Relaxed structures from a DFT study of O on As's site at the As core of the 90° Shockley partial in GaAs (F-43m)

They can include metastable forms and reference structures, such as a clean host or a free molecule. Learned potentials proposed many of the starting structures, and made any amorphous part.

The host after the guest has left (288 As and 288 Ga atoms), relaxed in r2SCAN:
576
Lattice="19.6274 -19.6999 0.0151 21.968 19.6999 -0.0305 0 0 16.0337" pbc="T T T"
As 20.423 -16.833 0.022
Ga 22.715 -15.994 0.021
As 22.619 -13.538 0.014
Ga 17.983 -12.727 0.015
Ga 24.904 -12.673 0.005
As 10.968 -10.251 0.015
As 17.965 -10.266 0.011
As 24.887 -10.229 0.004
Ga 20.289 -9.444 0.01
As 20.334 -6.986 0.011
As 27.226 -6.979 0.001
Ga 15.71 -6.153 0.004
Ga 22.654 -6.155 0.006
Ga 29.532 -6.198 0.011
Ga 8.602 -6.109 0.018
As 8.513 -3.653 0.024
As 15.84 -3.696 0.001
As 22.779 -3.699 0.008
As 29.612 -3.748 0.021
Ga 3.838 -2.867 0.029
Ga 18.201 -2.882 0.006
Ga 25.096 -2.858 -0.001
As 18.534 -0.438 0.007
As 25.376 -0.406 -0.001
Ga 20.853 0.409 -0.007
As 21.13 2.857 0.001
As 28.078 2.881 0.017
As 14.351 2.994 -0.005
Ga 16.635 3.737 0.002
Ga 23.454 3.701 0.005
As 30.551 6.144 0.031
As 16.708 6.171 0
As 23.574 6.155 -0.001
Ga 19.004 6.968 -0.006
Ga 25.897 6.986 0.007
Ga 32.899 6.96 -0.012
As 19.034 9.412 -0.01
As 25.945 9.444 -0.002
Ga 14.437 10.21 0.002
Ga 21.334 10.23 -0.004
Ga 28.268 10.273 0.005
As 14.432 12.655 0.029
As 21.313 12.678 0.001
As 28.252 12.735 -0.006
Ga 23.606 13.528 -0.006
As 23.509 15.983 -0.002
Ga 18.921 16.762 0.004
Ga 31.911 -2.992 0.137
As 38.317 -0.469 0.067
As 3.495 -0.414 0.11
Ga 1.173 0.417 0.082
Ga 7.91 0.404 0.068
Ga 30.458 3.673 0.083
Ga 13.887 0.611 0.277
As 32.334 -0.595 0.513
Ga 11.642 0.61 1.311
As 34.715 -0.602 1.47
Ga 12.187 -6.053 1.946
As 12.25 -3.57 1.859
Ga 35.116 -3.012 1.894
As 10.96 2.932 1.901
Ga 34.118 3.539 1.938
Ga 8.702 7.017 1.948
As 16.967 -16.823 2.007
Ga 19.275 -15.987 2.023
As 19.163 -13.537 2.017
As 26.042 -13.5 1.995
Ga 14.453 -12.763 2.008
Ga 21.471 -12.716 2.016
As 14.463 -10.277 2.006
As 21.443 -10.263 2.012
As 28.312 -10.25 1.989
Ga 30.624 -9.503 1.997
Ga 9.812 -9.38 2.024
Ga 16.8 -9.446 2.017
Ga 23.746 -9.432 2.011
As 30.628 -7.076 2
As 16.847 -6.977 2.023
As 23.783 -6.981 2.009
As 9.834 -6.89 2.018
Ga 19.186 -6.164 2.018
Ga 26.09 -6.168 2.002
As 5.044 -3.665 2.041
As 19.315 -3.705 2.025
As 26.185 -3.714 1.999
Ga 21.652 -2.87 2.012
Ga 28.487 -2.914 2.005
Ga 14.695 -2.818 1.987
As 28.719 -0.454 1.966
As 21.928 -0.419 2.021
Ga 17.501 0.396 2.041
Ga 24.255 0.434 1.999
As 4.23 2.874 2.014
As 17.708 2.853 2.007
As 24.594 2.877 2.015
Ga 20.009 3.679 2.01
Ga 26.95 3.704 2.033
Ga 6.485 3.759 1.97
Ga 13.204 3.818 1.972
As 20.125 6.133 2
As 34.083 6.052 1.96
As 13.264 6.239 1.998
As 27.06 6.166 2.016
Ga 15.571 6.976 2.001
Ga 22.431 6.97 2.007
Ga 29.404 6.976 2.042
As 15.586 9.413 2.002
As 22.481 9.424 2.004
As 29.453 9.456 2.014
Ga 17.883 10.213 1.994
Ga 24.789 10.27 2.004
As 17.863 12.658 1.985
As 24.777 12.728 2.002
Ga 20.145 13.495 1.995
Ga 27.091 13.575 2.005
As 20.059 15.947 2.001
Ga 22.325 16.807 1.999
As 22.008 19.265 2.028
Ga 32.914 -6.293 2.073
Ga 7.361 -2.786 2.074
As 15.208 -0.407 2.07
Ga 4.672 0.431 2.097
Ga 39.339 0.438 2.055
As 31.66 2.768 2.072
As 32.878 -3.859 2.163
As 7.048 -0.332 2.222
Ga 30.997 0.376 2.33
As 11.749 -0.358 3.645
Ga 35.724 0.403 3.704
As 36.248 -3.756 3.937
Ga 11.202 -2.749 3.922
As 38.104 -0.44 3.943
As 35.4 2.842 3.924
Ga 9.849 3.803 3.931
As 9.84 6.235 3.946
As 20.426 -16.826 4.034
Ga 22.72 -15.995 4.035
As 15.665 -13.551 4.012
As 22.612 -13.545 4.023
Ga 17.991 -12.726 4.019
Ga 24.905 -12.721 4.015
As 10.979 -10.264 4.012
As 17.972 -10.268 4.018
As 24.868 -10.275 4.013
Ga 27.164 -9.476 4
Ga 13.305 -9.395 4.002
Ga 20.293 -9.447 4.017
As 20.339 -6.991 4.017
As 27.169 -7.043 4.006
As 13.332 -6.905 3.986
Ga 29.478 -6.331 4.001
Ga 22.653 -6.159 4.013
Ga 15.691 -6.119 4.027
Ga 8.682 -5.99 4.029
As 29.47 -3.916 3.989
As 15.789 -3.653 4.039
As 22.775 -3.705 4.012
As 8.71 -3.484 4.043
Ga 3.806 -2.873 4.034
Ga 18.173 -2.863 4.031
Ga 25.088 -2.875 4.004
As 3.459 -0.419 4.046
As 25.34 -0.421 4.005
Ga 1.147 0.424 4.04
Ga 27.641 0.404 3.951
As 28.125 2.836 4.027
As 14.275 2.866 3.962
As 21.135 2.856 4.016
As 7.562 3.001 4.002
Ga 16.573 3.668 4.003
Ga 23.458 3.701 4.017
Ga 37.736 3.692 3.966
As 16.677 6.123 4.002
As 30.58 6.101 4.046
As 23.585 6.159 4.01
Ga 18.979 6.937 4.001
Ga 32.927 6.939 3.976
Ga 12.133 7.015 4.003
Ga 25.906 7.004 4.012
As 12.132 9.443 4.005
As 19.021 9.388 3.992
As 25.968 9.47 4.006
Ga 14.445 10.185 4.014
Ga 21.316 10.231 4.002
Ga 28.296 10.322 4.007
As 14.438 12.615 4.034
As 21.294 12.686 3.999
As 28.314 12.801 4.003
Ga 16.7 13.484 3.968
Ga 23.589 13.526 4
As 23.484 15.981 4.003
Ga 18.872 16.807 3.965
As 18.509 -0.419 4.096
Ga 14.052 0.391 4.058
Ga 20.849 0.407 4.057
Ga 30.549 3.61 4.085
Ga 31.685 -3.047 4.169
Ga 8.063 0.614 4.313
As 31.15 -0.644 4.654
Ga 10.305 0.599 5.346
As 28.892 -0.609 5.787
As 34.797 -0.473 5.759
Ga 35.094 -2.942 5.926
As 10.931 2.926 5.914
As 16.936 -16.83 6.022
Ga 19.253 -16.004 6.035
As 19.15 -13.548 6.03
As 26.034 -13.503 6.035
Ga 14.498 -12.709 6.015
Ga 21.461 -12.728 6.029
As 21.433 -10.272 6.026
As 28.309 -10.258 6.005
As 14.487 -10.241 6.007
Ga 30.612 -9.482 6.026
Ga 9.816 -9.384 6.014
Ga 16.82 -9.432 6.022
Ga 23.736 -9.444 6.017
As 30.612 -7.052 6.03
As 16.867 -6.972 6.018
As 23.769 -6.995 6.02
As 9.836 -6.895 6.026
Ga 32.914 -6.306 6.045
Ga 19.203 -6.16 6.024
Ga 26.074 -6.198 6.014
Ga 12.186 -6.056 6.012
As 26.147 -3.751 6.016
As 5.011 -3.69 6.03
As 19.337 -3.706 6.022
As 12.24 -3.568 6.013
Ga 28.446 -3.014 5.977
Ga 21.676 -2.873 6.026
Ga 7.316 -2.802 6.028
As 21.996 -0.426 6.04
Ga 24.315 0.431 6.033
Ga 39.248 0.419 5.976
As 4.215 2.878 6.034
As 17.683 2.852 6.018
As 24.607 2.878 6.017
Ga 13.223 3.712 5.977
Ga 20 3.667 6.013
Ga 26.956 3.704 6
Ga 34.21 3.69 5.972
Ga 6.485 3.756 6.033
As 20.12 6.123 6.004
As 13.249 6.162 5.994
As 27.065 6.166 6.009
As 34.142 6.154 5.978
Ga 15.552 6.941 6.007
Ga 8.701 7.003 5.969
Ga 22.425 6.964 6.008
Ga 29.405 6.99 6.018
As 15.58 9.381 6.012
As 22.475 9.42 6.002
As 29.454 9.464 6.008
Ga 17.873 10.202 5.984
Ga 24.783 10.262 6.006
As 17.854 12.652 5.958
As 24.763 12.719 6.003
Ga 20.13 13.512 5.989
Ga 27.074 13.558 6
As 20.025 15.972 5.974
Ga 22.302 16.819 5.994
As 21.968 19.276 5.996
As 32.89 -3.875 6.086
Ga 14.653 -2.789 6.067
As 6.739 -0.395 6.124
Ga 4.452 0.417 6.095
Ga 17.323 0.407 6.093
As 31.886 2.826 6.089
As 14.93 -0.338 6.211
Ga 32.568 0.439 6.286
As 10.198 -0.39 7.652
Ga 35.907 0.424 7.742
As 36.257 -3.825 7.901
Ga 10.827 -2.777 7.921
Ga 9.866 3.776 7.935
Ga 22.697 -16.004 8.049
As 15.666 -13.543 8.031
As 22.605 -13.547 8.038
Ga 17.989 -12.722 8.036
Ga 24.892 -12.682 8.027
As 17.971 -10.26 8.034
As 10.977 -10.236 8.021
As 24.876 -10.238 8.024
Ga 13.319 -9.421 8.016
Ga 20.294 -9.441 8.033
Ga 27.181 -9.435 8.01
As 20.343 -6.982 8.034
As 27.21 -6.988 8.021
As 13.367 -6.947 7.996
Ga 22.663 -6.154 8.032
Ga 29.514 -6.201 8.032
Ga 8.604 -6.112 8.033
Ga 15.718 -6.147 8.026
As 8.514 -3.656 8.042
As 15.849 -3.691 8.023
As 22.799 -3.694 8.035
As 29.564 -3.747 8.023
Ga 3.817 -2.859 8.044
Ga 18.212 -2.877 8.032
Ga 25.125 -2.863 8.032
As 38.176 -0.465 7.991
As 18.551 -0.434 8.035
As 25.539 -0.42 7.97
Ga 20.88 0.406 8.032
Ga 27.929 0.429 7.961
As 35.398 2.843 7.974
As 7.622 2.884 8.012
As 21.135 2.856 8.02
As 28.165 2.873 7.977
As 14.349 2.995 8.013
Ga 16.631 3.74 8.021
Ga 23.461 3.697 8.017
Ga 30.552 3.656 8.03
Ga 37.716 3.697 8.003
As 30.583 6.135 8.008
As 9.833 6.21 7.969
As 16.704 6.173 8.017
As 23.577 6.152 8.014
Ga 12.131 6.986 7.997
Ga 19.001 6.964 8.002
Ga 25.901 6.98 8.012
Ga 32.919 6.982 7.976
As 12.129 9.42 8.007
As 19.034 9.405 7.985
As 25.948 9.44 8.01
Ga 14.438 10.176 8.015
Ga 21.326 10.244 8
Ga 28.27 10.274 8.012
As 14.426 12.608 8.027
As 21.299 12.697 7.988
As 28.253 12.735 8.008
Ga 16.705 13.43 7.955
Ga 23.592 13.542 8.004
As 23.484 15.999 8.001
Ga 18.863 16.77 7.975
As 20.396 -16.838 8.055
Ga 31.876 -3.056 8.132
As 3.405 -0.415 8.134
Ga 1.036 0.402 8.1
Ga 7.911 0.403 8.093
Ga 13.884 0.611 8.297
As 32.41 -0.659 8.498
Ga 11.642 0.608 9.332
As 34.656 -0.666 9.531
As 12.253 -3.571 9.877
Ga 35.149 -3.079 9.913
As 10.96 2.929 9.92
As 17.868 12.618 9.95
As 19.138 -13.562 10.044
As 26.041 -13.498 10.014
Ga 14.452 -12.762 10.037
Ga 21.455 -12.729 10.041
As 14.467 -10.276 10.032
As 21.44 -10.271 10.035
As 28.308 -10.243 10.012
Ga 30.613 -9.482 10.025
Ga 9.815 -9.381 10.036
Ga 16.802 -9.445 10.04
Ga 23.747 -9.43 10.035
As 16.855 -6.975 10.045
As 23.797 -6.975 10.035
As 30.615 -7.048 10.035
As 9.836 -6.891 10.032
Ga 19.195 -6.16 10.04
Ga 26.106 -6.151 10.031
Ga 12.189 -6.053 9.964
As 5.035 -3.666 10.049
As 19.335 -3.699 10.047
As 26.228 -3.693 10.039
Ga 21.679 -2.863 10.039
Ga 28.541 -2.886 10.049
Ga 14.697 -2.816 10.004
As 22.021 -0.417 10.032
As 28.86 -0.431 10.043
Ga 24.396 0.418 10.008
As 4.231 2.873 10.03
As 17.709 2.857 10.023
As 24.625 2.872 10.011
Ga 34.057 3.632 9.96
Ga 20.012 3.685 10.023
Ga 26.981 3.682 10.007
Ga 6.486 3.761 9.989
Ga 13.203 3.815 9.991
As 20.125 6.138 10.012
As 34.069 6.113 9.974
As 13.263 6.234 10.019
As 27.075 6.151 10.008
Ga 8.699 7.023 9.969
Ga 15.569 6.97 10.022
Ga 22.431 6.975 10.015
Ga 29.415 6.975 10.021
As 15.583 9.404 10.026
As 22.477 9.431 10.007
As 29.456 9.454 10.013
Ga 17.886 10.183 9.988
Ga 24.788 10.269 10.011
As 24.771 12.729 10.008
Ga 20.138 13.482 9.991
Ga 27.086 13.573 10.016
As 20.039 15.934 9.97
Ga 22.298 16.802 10.008
As 16.907 -16.857 10.059
Ga 19.24 -16.018 10.063
Ga 32.926 -6.351 10.071
As 32.921 -3.934 10.119
Ga 7.355 -2.788 10.087
As 15.211 -0.405 10.084
Ga 4.645 0.426 10.098
Ga 17.502 0.4 10.056
Ga 39.107 0.394 10.071
As 31.641 2.837 10.074
As 21.851 19.248 10.087
As 7.028 -0.336 10.232
Ga 31.139 0.427 10.271
As 11.757 -0.363 11.66
Ga 34.479 0.395 11.764
As 36.331 -3.911 11.89
Ga 11.202 -2.752 11.936
Ga 9.85 3.805 11.947
Ga 22.727 -15.989 12.05
As 15.602 -13.648 12.044
As 22.62 -13.537 12.041
Ga 17.942 -12.778 12.045
Ga 24.916 -12.698 12.033
As 10.974 -10.253 12.036
As 17.952 -10.304 12.038
As 24.895 -10.244 12.033
Ga 20.28 -9.464 12.038
Ga 13.302 -9.396 12.024
Ga 27.194 -9.418 12.023
As 20.342 -7 12.037
As 27.233 -6.968 12.034
As 13.332 -6.906 12.004
Ga 22.662 -6.155 12.036
Ga 29.54 -6.174 12.042
Ga 15.69 -6.119 12.044
Ga 8.68 -5.996 12.043
As 22.807 -3.697 12.038
Ga 3.799 -2.879 12.041
Ga 18.175 -2.86 12.042
Ga 25.132 -2.856 12.045
As 3.443 -0.424 12.045
Ga 1.125 0.415 12.036
Ga 20.873 0.409 12.046
As 35.171 2.771 11.958
As 14.278 2.864 11.978
As 21.146 2.861 12.022
As 28.107 2.881 12.046
As 7.566 3.001 12.016
Ga 37.622 3.554 12.024
Ga 16.574 3.671 12.021
Ga 23.473 3.699 12.018
As 16.678 6.125 12.024
As 30.562 6.148 12.048
As 9.841 6.238 11.963
As 23.589 6.159 12.014
Ga 18.981 6.938 12.016
Ga 12.132 7.018 12.02
Ga 25.914 6.994 12.012
Ga 32.911 6.957 12.004
As 12.131 9.446 12.021
As 19.02 9.387 12.004
As 25.968 9.462 12.011
Ga 14.443 10.181 12.041
Ga 21.316 10.227 12.011
Ga 28.297 10.312 12.017
As 21.29 12.68 12.004
As 28.312 12.794 12.013
Ga 16.733 13.367 11.955
Ga 23.586 13.518 12.01
As 23.476 15.972 12.007
Ga 18.949 16.661 12.024
As 20.432 -16.833 12.051
As 15.791 -3.652 12.054
As 29.632 -3.716 12.056
As 8.709 -3.489 12.053
Ga 31.935 -2.932 12.107
As 18.526 -0.417 12.098
As 25.467 -0.408 12.053
Ga 14.056 0.39 12.072
Ga 27.811 0.438 12.078
Ga 30.48 3.681 12.084
As 14.441 12.609 12.06
As 38.152 -0.623 12.255
As 32.233 -0.471 12.257
Ga 8.071 0.613 12.313
As 35.908 -0.652 13.414
Ga 10.31 0.601 13.351
Ga 35.34 -3.033 13.904
As 10.933 2.926 13.928
As 16.944 -16.894 14.04
Ga 19.25 -16.011 14.045
As 19.148 -13.557 14.046
As 26.049 -13.488 14.048
Ga 14.446 -12.761 14.036
Ga 21.462 -12.724 14.043
As 14.464 -10.278 14.022
As 21.442 -10.266 14.041
As 28.334 -10.227 14.02
Ga 16.799 -9.455 14.035
Ga 9.811 -9.385 14.041
Ga 23.749 -9.423 14.032
Ga 30.637 -9.434 14.035
As 16.856 -6.989 14.031
As 23.799 -6.968 14.038
As 30.668 -6.988 14.042
As 9.832 -6.896 14.046
Ga 19.193 -6.17 14.035
Ga 12.182 -6.056 14.028
Ga 26.11 -6.141 14.036
As 5.013 -3.696 14.038
As 19.329 -3.713 14.032
As 26.239 -3.684 14.048
As 12.238 -3.568 14.028
Ga 21.667 -2.874 14.032
Ga 7.318 -2.807 14.037
As 21.985 -0.426 14.037
Ga 24.299 0.435 14.023
As 4.23 2.882 14.042
As 17.689 2.852 14.03
As 24.596 2.883 14.033
Ga 34.06 3.617 14.004
Ga 13.226 3.71 13.991
Ga 20.006 3.671 14.024
Ga 26.938 3.724 14.041
Ga 6.496 3.768 14.044
As 20.121 6.129 14.022
As 34.07 6.103 14.016
As 13.253 6.16 14.007
As 27.056 6.18 14.03
Ga 15.553 6.946 14.029
Ga 8.715 7.026 13.982
Ga 22.431 6.963 14.02
Ga 29.396 6.994 14.048
As 15.582 9.387 14.04
As 22.475 9.419 14.017
As 29.448 9.467 14.03
Ga 17.882 10.188 14.011
Ga 24.785 10.254 14.018
As 17.869 12.628 13.991
As 24.763 12.711 14.014
Ga 20.156 13.461 14.031
Ga 27.075 13.55 14.013
As 20.073 15.903 14.046
Ga 22.334 16.793 14.026
Ga 32.971 -6.201 14.07
As 33.024 -3.737 14.113
Ga 28.555 -2.861 14.061
Ga 14.651 -2.789 14.08
As 6.754 -0.398 14.119
As 28.948 -0.417 14.112
Ga 4.475 0.418 14.083
Ga 17.326 0.407 14.095
Ga 39.407 0.366 14.11
As 31.652 2.853 14.128
As 22.089 19.258 14.051
As 14.932 -0.339 14.222
Ga 31.337 0.419 14.331
As 10.199 -0.386 15.66
Ga 36.05 0.39 15.7
Ga 10.825 -2.774 15.936
As 35.398 2.787 15.93
Ga 9.867 3.778 15.947
As 15.658 -13.561 16.038
Ga 13.307 -9.43 16.029
Ga 27.192 -9.425 16.023
As 13.359 -6.954 16.009
As 36.317 -3.846 15.981
Ga 27.693 0.444 16.003
As 7.623 2.886 16.025
Ga 37.723 3.678 15.998
As 9.839 6.214 15.98
Ga 12.137 6.989 16.005
As 12.139 9.425 16.01
Ga 16.732 13.419 15.997
